Relaxed structures: SrZrTeO6

Hydrostatic pressure was applied to SrZrTeO6. The atoms and the lattice relaxed at each pressure.

SrZrTeO6 (P312), relaxed in HSE06 (VASP):
{"group": "P312", "cell": {"a": 5.399, "c": 5.302}, "sites": [["O", "6l", 0.3893, 0.0245, 0.7035], ["Sr", "1a", 0, 0, 0], ["Te", "1f", "2/3", "1/3", 0.5], ["Zr", "1d", "1/3", "2/3", 0.5]]}

SrZrTeO6 (P312), relaxed in PBEsol (VASP):
{"group": "P312", "cell": {"a": 5.412, "c": 5.254}, "sites": [["O", "6l", 0.3868, 0.0215, 0.7083], ["Sr", "1a", 0, 0, 0], ["Te", "1f", "2/3", "1/3", 0.5], ["Zr", "1d", "1/3", "2/3", 0.5]]}

SrZrTeO6 (P312), relaxed in TPSS (VASP):
{"group": "P312", "cell": {"a": 5.447, "c": 5.345}, "sites": [["O", "6l", 0.3873, 0.0222, 0.7055], ["Sr", "1a", 0, 0, 0], ["Te", "1f", "2/3", "1/3", 0.5], ["Zr", "1d", "1/3", "2/3", 0.5]]}

SrZrTeO6 (P312), at 3 GPa, relaxed in HSE06 (VASP):
{"group": "P312", "cell": {"a": 5.374, "c": 5.175}, "sites": [["O", "6l", 0.389, 0.0244, 0.708], ["Sr", "1a", 0, 0, 0], ["Te", "1f", "2/3", "1/3", 0.5], ["Zr", "1d", "1/3", "2/3", 0.5]]}

SrZrTeO6 (P312), at 3 GPa, relaxed in PBEsol (VASP):
{"group": "P312", "cell": {"a": 5.387, "c": 5.122}, "sites": [["O", "6l", 0.3869, 0.0215, 0.7131], ["Sr", "1a", 0, 0, 0], ["Te", "1f", "2/3", "1/3", 0.5], ["Zr", "1d", "1/3", "2/3", 0.5]]}

SrZrTeO6 (P312), at 3 GPa, relaxed in r2SCAN (VASP):
{"group": "P312", "cell": {"a": 5.392, "c": 5.146}, "sites": [["O", "6l", 0.3888, 0.0241, 0.7105], ["Sr", "1a", 0, 0, 0], ["Te", "1f", "2/3", "1/3", 0.5], ["Zr", "1d", "1/3", "2/3", 0.5]]}

SrZrTeO6 (P312), at 3 GPa, relaxed in TPSS (VASP):
{"group": "P312", "cell": {"a": 5.419, "c": 5.207}, "sites": [["O", "6l", 0.3871, 0.0221, 0.7104], ["Sr", "1a", 0, 0, 0], ["Te", "1f", "2/3", "1/3", 0.5], ["Zr", "1d", "1/3", "2/3", 0.5]]}

SrZrTeO6 (P312), at 6 GPa, relaxed in HSE06 (VASP):
{"group": "P312", "cell": {"a": 5.354, "c": 5.067}, "sites": [["O", "6l", 0.3889, 0.0243, 0.7119], ["Sr", "1a", 0, 0, 0], ["Te", "1f", "2/3", "1/3", 0.5], ["Zr", "1d", "1/3", "2/3", 0.5]]}

SrZrTeO6 (P312), at 6 GPa, relaxed in PBEsol (VASP):
{"group": "P312", "cell": {"a": 5.368, "c": 5.007}, "sites": [["O", "6l", 0.3872, 0.0214, 0.7175], ["Sr", "1a", 0, 0, 0], ["Te", "1f", "2/3", "1/3", 0.5], ["Zr", "1d", "1/3", "2/3", 0.5]]}

SrZrTeO6 (P312), at 6 GPa, relaxed in r2SCAN (VASP):
{"group": "P312", "cell": {"a": 5.373, "c": 5.033}, "sites": [["O", "6l", 0.389, 0.024, 0.7147], ["Sr", "1a", 0, 0, 0], ["Te", "1f", "2/3", "1/3", 0.5], ["Zr", "1d", "1/3", "2/3", 0.5]]}

SrZrTeO6 (P312), at 6 GPa, relaxed in TPSS (VASP):
{"group": "P312", "cell": {"a": 5.397, "c": 5.087}, "sites": [["O", "6l", 0.3872, 0.0221, 0.7149], ["Sr", "1a", 0, 0, 0], ["Te", "1f", "2/3", "1/3", 0.5], ["Zr", "1d", "1/3", "2/3", 0.5]]}

SrZrTeO6 (P312), at 9 GPa, relaxed in HSE06 (VASP):
{"group": "P312", "cell": {"a": 5.337, "c": 4.965}, "sites": [["O", "6l", 0.3891, 0.0242, 0.7157], ["Sr", "1a", 0, 0, 0], ["Te", "1f", "2/3", "1/3", 0.5], ["Zr", "1d", "1/3", "2/3", 0.5]]}

SrZrTeO6 (P312), at 9 GPa, relaxed in PBEsol (VASP):
{"group": "P312", "cell": {"a": 5.352, "c": 4.904}, "sites": [["O", "6l", 0.3877, 0.0213, 0.7215], ["Sr", "1a", 0, 0, 0], ["Te", "1f", "2/3", "1/3", 0.5], ["Zr", "1d", "1/3", "2/3", 0.5]]}

SrZrTeO6 (P312), at 9 GPa, relaxed in r2SCAN (VASP):
{"group": "P312", "cell": {"a": 5.357, "c": 4.933}, "sites": [["O", "6l", 0.3894, 0.0239, 0.7186], ["Sr", "1a", 0, 0, 0], ["Te", "1f", "2/3", "1/3", 0.5], ["Zr", "1d", "1/3", "2/3", 0.5]]}

SrZrTeO6 (P312), at 9 GPa, relaxed in TPSS (VASP):
{"group": "P312", "cell": {"a": 5.38, "c": 4.978}, "sites": [["O", "6l", 0.3876, 0.022, 0.719], ["Sr", "1a", 0, 0, 0], ["Te", "1f", "2/3", "1/3", 0.5], ["Zr", "1d", "1/3", "2/3", 0.5]]}
